Relaxed point defects in Bi2W3Te2O16 (C2/c)

Each is one defect in a periodic cell, named by the atoms that it adds and removes. Nearby atoms may have rearranged, and its site needn't be the most stable one. Unless it was free, the lattice is the bulk crystal's, which may come from another functional.

As in place of one Te atom (AsBi8O64Te7W12, charge -1), loosely relaxed in r2SCAN:
92
Lattice="-10.7284 2.7849 0.0212 0 -11.1396 0 3.4697 -2.7849 10.7069" pbc="T T T"
O -4.257 -4.931 0.115
O -4.26 0.641 0.102
O -6.718 -0.731 0.326
W -2.992 -6.38 0.393
O -6.733 -6.277 0.376
W -3.006 -0.804 0.366
O -8.704 -8.051 1.067
O -8.732 -2.432 1.071
O -1.913 -10.261 1.323
O -1.808 -7.479 1.321
O -1.923 -4.702 1.33
O -1.819 -1.906 1.314
Bi -5.867 -4.564 1.709
Te -9.828 -4.478 1.683
Bi -5.873 0.973 1.699
Te -9.799 1.098 1.657
O -4.075 -6.196 2.222
O -4.069 -0.617 2.219
O -8.169 -4.979 2.374
O -8.159 0.527 2.354
O 0.113 -8.82 2.576
O 0.104 -3.243 2.553
W -1.802 -9.14 2.689
W -1.8 -3.54 2.666
O -3.71 -8.828 2.796
O -3.722 -3.246 2.786
O -6.166 -7.806 3.02
O -6.174 -2.212 3.019
O 0.493 -11.761 3.115
O 0.451 -6.189 3.139
Bi -8.484 -7.384 3.685
Te -4.511 -7.279 3.703
Bi -8.47 -1.794 3.675
Te -4.509 -1.69 3.697
O -1.679 -10.31 4.003
O -1.802 -7.476 4.006
O -1.697 -4.702 4.003
O -1.806 -1.923 4.017
O -5.639 -5.231 4.313
O -5.615 0.345 4.314
O -7.645 -9.094 5.009
W -0.644 -6.374 4.967
O -7.635 -3.509 5.045
W -0.614 -0.844 4.984
O 0.627 -4.943 5.242
O 0.626 -10.512 5.254
O -7.898 -6.22 5.492
O -7.871 -0.666 5.478
O 0.431 -2.13 5.597
W -6.627 -10.332 5.74
O 0.344 -7.654 5.662
W -6.641 -4.778 5.747
O -1.562 -11.635 6.427
O -1.644 -5.914 6.399
O -5.521 -9.207 6.702
O -5.544 -6.427 6.706
O -5.473 -3.661 6.696
O -5.571 -0.864 6.706
Te -2.746 -3.876 7.024
Bi 1.207 -3.757 7.026
Bi 1.145 -9.324 7.059
As -2.693 -9.331 7.219
O -7.723 -4.954 7.581
O -7.745 0.638 7.559
O -1.084 -3.353 7.691
O -1.11 -8.832 7.831
O -3.538 -2.315 7.928
O -3.544 -7.884 7.981
W -5.427 -7.583 8.045
W -5.452 -2.015 8.042
O -7.361 -7.871 8.168
O -7.366 -2.322 8.166
O 0.9 -11.67 8.329
O 0.906 -6.17 8.355
O -3.191 -4.946 8.503
O -3.123 -10.427 8.586
Te 2.554 -12.2 9.015
Bi -1.426 -12.077 9.01
Te 2.569 -6.669 9.039
Bi -1.379 -6.618 8.991
O -5.44 -9.218 9.423
O -5.36 -6.418 9.386
O -5.433 -3.648 9.407
O -5.326 -0.85 9.368
O 1.457 -3.141 9.633
O 1.471 -8.713 9.658
W -4.236 -10.315 10.33
W -4.26 -4.774 10.337
O -0.524 -10.436 10.417
O -0.531 -4.866 10.404
O -3.008 -11.8 10.625
O -3.019 -6.231 10.608

As in place of one Te atom (AsBi8O64Te7W12, charge +1), loosely relaxed in r2SCAN:
92
Lattice="-10.7284 2.7849 0.0212 0 -11.1396 0 3.4697 -2.7849 10.7069" pbc="T T T"
O -4.246 -4.907 0.106
O -4.284 0.613 0.154
O -6.8 -0.708 0.296
W -3.01 -6.354 0.366
O -6.731 -6.279 0.355
W -2.958 -0.78 0.436
O -8.776 -2.501 0.972
O -8.759 -7.978 1.087
O -1.937 -10.216 1.26
O -1.808 -7.433 1.318
O -1.935 -4.667 1.362
O -1.789 -1.856 1.401
Bi -5.88 -4.554 1.719
Te -9.836 -4.49 1.667
Bi -5.933 0.948 1.747
Te -9.906 1.084 1.783
O -4.1 -6.179 2.197
O -4.079 -0.603 2.241
O -8.18 -4.993 2.385
O -8.228 0.562 2.401
W -1.843 -9.056 2.609
O 0.084 -8.821 2.551
O -3.756 -8.79 2.739
W -1.858 -3.556 2.726
O 0.072 -3.249 2.661
O -3.734 -3.217 2.825
O -6.213 -7.792 3.03
O -6.2 -2.229 2.99
O 0.437 -6.204 3.133
O 0.42 -11.783 3.293
Bi -8.478 -7.319 3.667
Te -4.541 -7.253 3.681
Bi -8.525 -1.842 3.668
Te -4.581 -1.658 3.72
O -1.76 -10.249 3.908
O -1.806 -7.486 4.02
O -1.75 -4.713 4.048
O -1.83 -1.835 4.114
O -5.744 0.26 4.246
O -5.633 -5.217 4.279
W -0.743 -11.745 4.979
O -7.733 -9.106 4.993
W -0.635 -6.407 4.987
O -7.627 -3.505 5.068
O 0.586 -4.914 5.24
O 0.559 -10.382 5.257
O -7.843 -6.241 5.484
O -8.009 -0.672 5.466
W -6.742 -10.379 5.688
O 0.388 -7.64 5.701
W -6.597 -4.761 5.734
O 0.058 -1.786 5.986
O -1.951 -10.904 6.352
O -1.621 -5.929 6.422
O -5.571 -9.314 6.601
O -5.501 -6.498 6.638
O -5.409 -3.676 6.653
O -5.597 -0.9 6.675
Te -2.707 -3.929 7.003
Bi 1.341 -9.35 7.094
Bi 1.196 -3.851 7.106
O -3.428 -8.199 7.342
As -2.391 -9.574 7.406
O -7.769 0.599 7.541
O -7.658 -4.956 7.588
O -0.929 -8.874 7.832
O -1.068 -3.494 7.794
W -5.369 -7.734 7.894
O -3.491 -2.336 7.896
W -5.395 -2.026 8.019
O -7.264 -7.917 8.136
O -7.33 -2.319 8.138
O 0.988 -6.089 8.362
O 0.979 -11.65 8.461
O -3.197 -4.991 8.471
O -3.053 -10.556 8.606
Te 2.631 -12.274 9.04
Te 2.658 -6.645 9.045
Bi -1.318 -12.197 9.109
Bi -1.269 -6.456 9.057
O -5.313 -9.308 9.292
O -5.089 -6.631 9.256
O -5.456 -3.723 9.318
O -5.278 -0.893 9.372
O 1.475 -8.68 9.655
O 1.476 -3.115 9.67
W -4.258 -4.801 10.287
W -4.239 -10.358 10.388
O -0.525 -10.429 10.4
O -0.458 -4.869 10.455
O -2.933 -6.166 10.625
O -2.982 -11.799 10.653

As in place of one Te atom (AsBi8O64Te7W12, atomic moments summing to 0.8 μB), loosely relaxed in r2SCAN:
92
Lattice="-10.7284 2.7849 0.0212 0 -11.1396 0 3.4697 -2.7849 10.7069" pbc="T T T"
O -4.257 -4.92 0.109
O -4.252 0.646 0.107
O -6.738 -0.707 0.317
W -3.001 -6.378 0.375
O -6.748 -6.281 0.354
W -2.985 -0.792 0.388
O -8.742 -8.025 1.087
O -8.742 -2.435 1.052
O -1.914 -10.265 1.324
O -1.826 -7.481 1.312
O -1.927 -4.7 1.341
O -1.817 -1.903 1.326
Bi -5.873 -4.567 1.711
Te -9.829 -4.478 1.682
Bi -5.879 0.988 1.706
Te -9.827 1.08 1.689
O -4.089 -6.203 2.204
O -4.073 -0.616 2.211
O -8.172 -4.983 2.375
O -8.171 0.544 2.375
O 0.107 -8.819 2.571
O 0.099 -3.255 2.58
W -1.804 -9.127 2.681
W -1.814 -3.554 2.687
O -3.718 -8.829 2.786
O -3.729 -3.246 2.787
O -6.172 -7.82 3.007
O -6.174 -2.216 3.009
O 0.47 -11.77 3.143
O 0.449 -6.191 3.14
Bi -8.487 -7.386 3.68
Te -4.517 -7.282 3.69
Bi -8.477 -1.794 3.662
Te -4.515 -1.689 3.695
O -1.693 -10.292 4.001
O -1.797 -7.481 4.019
O -1.712 -4.712 4.02
O -1.815 -1.914 4.032
O -5.646 -5.228 4.3
O -5.634 0.344 4.295
O -7.632 -9.076 5.042
W -0.631 -6.381 4.977
O -7.634 -3.499 5.048
W -0.645 -0.808 4.994
O 0.626 -10.499 5.246
O 0.626 -4.93 5.233
O -7.887 -6.223 5.482
O -7.889 -0.649 5.466
W -6.626 -10.34 5.736
O 0.368 -7.649 5.676
W -6.63 -4.761 5.739
O 0.368 -2.082 5.671
O -1.627 -11.51 6.417
O -1.619 -5.908 6.413
O -5.472 -9.234 6.69
O -5.56 -6.452 6.694
O -5.454 -3.666 6.681
O -5.567 -0.871 6.697
Bi 1.239 -9.338 7.028
Te -2.737 -3.88 7.017
Bi 1.213 -3.767 7.023
As -2.673 -9.341 7.356
O -7.715 -4.953 7.577
O -7.725 0.618 7.569
O -1.084 -3.351 7.713
O -1.083 -8.852 7.761
O -3.523 -7.896 7.917
O -3.535 -2.322 7.923
W -5.479 -7.613 8.022
W -5.446 -2.017 8.04
O -7.372 -7.898 8.155
O -7.355 -2.328 8.151
O 0.904 -11.726 8.353
O 0.922 -6.137 8.361
O -3.176 -4.947 8.503
O -3.138 -10.494 8.557
Te 2.554 -12.259 9.043
Bi -1.382 -12.152 9.001
Te 2.581 -6.665 9.042
Bi -1.348 -6.517 9.037
O -5.429 -9.241 9.399
O -5.309 -6.462 9.361
O -5.437 -3.667 9.381
O -5.329 -0.861 9.376
O 1.469 -8.692 9.648
O 1.479 -3.12 9.647
W -4.26 -4.765 10.331
O -0.53 -10.422 10.371
W -4.271 -10.337 10.366
O -0.516 -4.847 10.4
O -3.009 -11.782 10.615
O -2.995 -6.2 10.618

As in place of one Te atom (AsBi8O64Te7W12, charge +1), loosely relaxed in HSE06:
92
Lattice="-10.7284 2.7849 0.0212 0 -11.1396 0 3.4697 -2.7849 10.7069" pbc="T T T"
O -4.254 -4.902 0.106
O -4.295 0.609 0.158
O -6.81 -0.725 0.3
O -6.737 -6.287 0.351
W -3.008 -6.34 0.374
W -2.955 -0.77 0.443
O -8.774 -2.53 0.936
O -8.752 -7.996 1.061
O -1.961 -10.196 1.265
O -1.815 -7.412 1.326
O -1.954 -4.649 1.368
O -1.793 -1.838 1.411
Bi -5.911 -4.582 1.688
Te -9.844 -4.484 1.682
Bi -5.965 0.912 1.722
Te -9.919 1.094 1.801
O -4.111 -6.177 2.187
O -4.094 -0.607 2.235
O -8.187 -4.992 2.366
O -8.242 0.57 2.382
O 0.069 -8.808 2.532
W -1.845 -9.042 2.606
O 0.055 -3.234 2.65
W -1.863 -3.543 2.725
O -3.744 -8.77 2.756
O -3.723 -3.2 2.851
O -6.198 -2.235 3.009
O -6.206 -7.785 3.059
O 0.448 -6.206 3.151
O 0.424 -11.787 3.313
Bi -8.443 -7.349 3.701
Te -4.531 -7.245 3.672
Bi -8.502 -1.868 3.698
Te -4.583 -1.651 3.715
O -1.736 -10.228 3.898
O -1.801 -7.466 4.013
O -1.733 -4.692 4.046
O -1.824 -1.808 4.111
O -5.629 -5.229 4.298
O -5.755 0.241 4.262
W -0.748 -11.731 4.971
O -7.732 -9.122 4.992
W -0.641 -6.399 4.985
O -7.62 -3.518 5.065
O 0.565 -10.376 5.266
O 0.595 -4.92 5.251
O -7.855 -6.236 5.481
O -8.027 -0.676 5.468
O 0.373 -7.628 5.706
W -6.596 -4.77 5.735
W -6.748 0.748 5.693
O 0.04 -1.757 5.989
O -1.993 -10.883 6.312
O -1.636 -5.927 6.4
O -5.6 -9.333 6.611
O -5.516 -6.52 6.642
O -5.413 -3.696 6.655
O -5.608 -0.917 6.679
Te -2.716 -3.941 7.008
Bi 1.307 -9.317 7.066
Bi 1.168 -3.842 7.093
O -3.452 -8.233 7.3
As -2.392 -9.569 7.402
O -7.784 0.599 7.53
O -7.667 -4.953 7.572
O -0.94 -8.869 7.828
O -1.069 -3.507 7.759
W -5.358 -7.754 7.888
O -3.499 -2.356 7.864
W -5.386 -2.038 8.014
O -7.244 -7.933 8.156
O -7.308 -2.329 8.155
O 1.004 -6.085 8.377
O 0.994 -11.644 8.488
O -3.178 -4.99 8.484
O -3.025 -10.543 8.617
Te 2.649 -12.27 9.025
Te 2.672 -6.646 9.029
Bi -1.281 -12.159 9.145
Bi -1.242 -6.428 9.087
O -5.047 -6.664 9.238
O -5.304 -9.332 9.287
O -5.443 -3.746 9.307
O -5.241 -0.917 9.363
O 1.473 -8.661 9.677
O 1.474 -3.105 9.693
W -4.253 -4.814 10.278
W -4.234 -10.369 10.382
O -0.517 -10.414 10.407
O -0.449 -4.852 10.457
O -2.915 -6.163 10.629
O -2.962 -11.797 10.664

As in place of one Te atom (AsBi8O64Te7W12, atomic moments summing to 0.8 μB), loosely relaxed in HSE06:
92
Lattice="-10.7284 2.7849 0.0212 0 -11.1396 0 3.4697 -2.7849 10.7069" pbc="T T T"
O -4.273 -4.925 0.099
O -4.268 0.647 0.099
O -6.757 -6.29 0.345
O -6.747 -0.714 0.316
W -2.997 -6.374 0.376
W -2.978 -0.775 0.393
O -8.742 -2.446 1.029
O -8.754 -8.023 1.063
O -1.941 -10.25 1.334
O -1.834 -7.465 1.316
O -1.952 -4.681 1.336
O -1.824 -1.885 1.322
Bi -5.908 -4.606 1.676
Te -9.844 -4.469 1.693
Bi -5.911 0.964 1.671
Te -9.839 1.083 1.693
O -4.098 -6.203 2.185
O -4.084 -0.616 2.192
O -8.18 -4.975 2.34
O -8.175 0.559 2.34
O 0.086 -3.245 2.546
O 0.091 -8.805 2.55
W -1.804 -9.121 2.689
W -1.815 -3.547 2.681
O -3.704 -8.815 2.81
O -3.715 -3.231 2.8
O -6.165 -7.812 3.027
O -6.163 -2.206 3.035
O 0.477 -11.772 3.145
O 0.457 -6.195 3.155
Bi -8.462 -7.424 3.701
Te -4.511 -7.269 3.669
Bi -8.446 -1.826 3.688
Te -4.502 -1.679 3.679
O -1.674 -10.279 4
O -1.793 -7.47 4.014
O -1.69 -4.701 4.005
O -1.806 -1.907 4.014
O -5.639 -5.242 4.325
O -5.623 0.334 4.322
O -7.623 -9.091 5.035
W -0.632 -6.376 4.967
O -7.625 -3.51 5.042
W -0.637 -0.82 4.982
O 0.644 -4.941 5.239
O 0.642 -10.513 5.252
O -7.901 -6.223 5.47
O -7.892 -0.653 5.46
O 0.382 -2.099 5.639
W -6.62 -10.347 5.742
O 0.352 -7.647 5.676
W -6.629 -4.769 5.741
O -1.616 -11.548 6.388
O -1.627 -5.897 6.38
O -5.48 -9.242 6.693
O -5.583 -6.465 6.703
O -5.461 -3.679 6.683
O -5.583 -0.883 6.705
Bi 1.222 -9.313 6.992
Te -2.75 -3.888 7.034
Bi 1.19 -3.738 6.988
As -2.691 -9.326 7.385
O -7.72 -4.951 7.557
O -7.732 0.622 7.554
O -1.094 -8.879 7.736
O -1.093 -3.36 7.686
O -3.541 -7.896 7.906
O -3.549 -2.336 7.904
W -5.496 -7.617 8.03
W -5.446 -2.024 8.04
O -7.371 -7.911 8.175
O -7.341 -2.343 8.171
O 0.905 -11.74 8.373
O 0.937 -6.15 8.391
O -3.172 -4.946 8.517
O -3.146 -10.49 8.555
Te 2.557 -12.272 9.033
Bi -1.352 -12.122 9.026
Te 2.598 -6.679 9.03
Bi -1.307 -6.473 9.075
O -5.429 -9.254 9.388
O -5.302 -6.476 9.361
O -5.431 -3.681 9.377
O -5.311 -0.877 9.372
O 1.471 -8.687 9.666
O 1.486 -3.097 9.671
W -4.263 -4.77 10.328
O -0.524 -10.414 10.369
W -4.284 -10.343 10.365
O -0.504 -4.828 10.396
O -3.004 -11.776 10.612
O -2.98 -6.195 10.623

As in place of one Te atom (AsBi8O64Te7W12, charge -1), loosely relaxed in HSE06:
92
Lattice="-10.7284 2.7849 0.0212 0 -11.1396 0 3.4697 -2.7849 10.7069" pbc="T T T"
O -4.273 -4.934 0.107
O -4.274 0.639 0.098
O -6.723 -0.741 0.327
W -2.988 -6.375 0.395
O -6.741 -6.29 0.381
W -3.005 -0.8 0.365
O -8.704 -8.067 1.049
O -8.729 -2.447 1.05
O -1.937 -10.247 1.331
O -1.816 -7.464 1.325
O -1.949 -4.684 1.333
O -1.828 -1.892 1.315
Bi -5.898 -4.593 1.682
Te -9.837 -4.466 1.698
Bi -5.902 0.947 1.671
Te -9.808 1.11 1.666
O -4.086 -6.197 2.204
O -4.08 -0.62 2.204
O -8.175 -4.971 2.349
O -8.167 0.538 2.328
O 0.09 -3.226 2.527
O 0.1 -8.803 2.556
W -1.799 -9.131 2.688
W -1.8 -3.53 2.663
O -3.697 -8.812 2.817
O -3.711 -3.23 2.802
O -6.156 -7.801 3.049
O -6.158 -2.205 3.047
O 0.5 -11.764 3.13
O 0.458 -6.188 3.152
Bi -8.456 -7.407 3.715
Te -4.499 -7.267 3.686
Bi -8.442 -1.823 3.698
Te -4.491 -1.68 3.689
O -1.659 -10.29 4
O -1.796 -7.458 4.001
O -1.678 -4.684 3.997
O -1.798 -1.905 4.007
O -5.635 -5.244 4.338
O -5.611 0.333 4.34
O -7.633 -9.1 5.013
W -0.642 -6.364 4.958
O -7.626 -3.515 5.046
W -0.616 -0.836 4.981
O 0.642 -4.943 5.248
O 0.64 -10.512 5.26
O -7.912 -6.216 5.488
O -7.883 -0.662 5.469
O 0.424 -2.124 5.595
W -6.624 -10.337 5.749
O 0.333 -7.645 5.662
W -6.641 -4.784 5.753
O -1.564 -11.619 6.406
O -1.649 -5.904 6.371
O -5.525 -9.221 6.709
O -5.564 -6.443 6.713
O -5.479 -3.676 6.701
O -5.591 -0.88 6.712
Bi 1.118 -9.301 7.032
Te -2.757 -3.886 7.04
Bi 1.182 -3.729 7.001
As -2.701 -9.344 7.226
O -7.751 0.638 7.545
O -7.732 -4.95 7.568
O -1.092 -3.362 7.659
O -1.119 -8.835 7.81
O -3.552 -2.332 7.905
O -3.562 -7.902 7.968
W -5.453 -2.024 8.045
W -5.435 -7.589 8.05
O -7.351 -7.889 8.19
O -7.353 -2.337 8.189
O 0.909 -11.68 8.352
O 0.913 -6.179 8.383
O -3.181 -4.948 8.517
O -3.114 -10.423 8.606
Te 2.565 -12.213 9.005
Bi -1.399 -12.053 9.032
Te 2.581 -6.679 9.032
Bi -1.351 -6.599 9.009
O -5.431 -9.234 9.422
O -5.341 -6.434 9.386
O -5.425 -3.663 9.403
O -5.303 -0.868 9.365
O 1.468 -8.7 9.676
O 1.454 -3.127 9.652
W -4.241 -10.323 10.334
W -4.263 -4.78 10.334
O -0.519 -10.427 10.412
O -0.526 -4.857 10.398
O -2.99 -11.8 10.627
O -3.004 -6.231 10.609
